Relaxed point defects in ThUAl4 (F-43m)

Each is one defect in a periodic cell, named by the atoms that it adds and removes. Nearby atoms may have rearranged, and its site needn't be the most stable one. Unless it was free, the lattice is the bulk crystal's, which may come from another functional.

One interstitial H atom (Al8HTh2U2, net moment 7.3 μB), relaxed in r2SCAN with the lattice free:
13
Lattice="-3.9681 0.0211 -3.9608 -0.0243 -0.0283 7.9458 7.9222 7.9201 7.8933" pbc="T T T"
U -1.995 1.989 -1.948
Al -2.962 0.999 1.023
Al -0.985 2.989 0.976
Al -0.934 0.923 2.955
U 1.972 5.946 5.947
Al 0.908 3.022 6.898
Al 4.974 6.939 6.924
H 2.377 2.374 7.885
Th 3.963 3.973 7.879
Al 2.972 6.953 8.91
Al 2.952 4.951 10.9
Th 3.939 7.895 11.886
Al 4.933 4.938 12.873
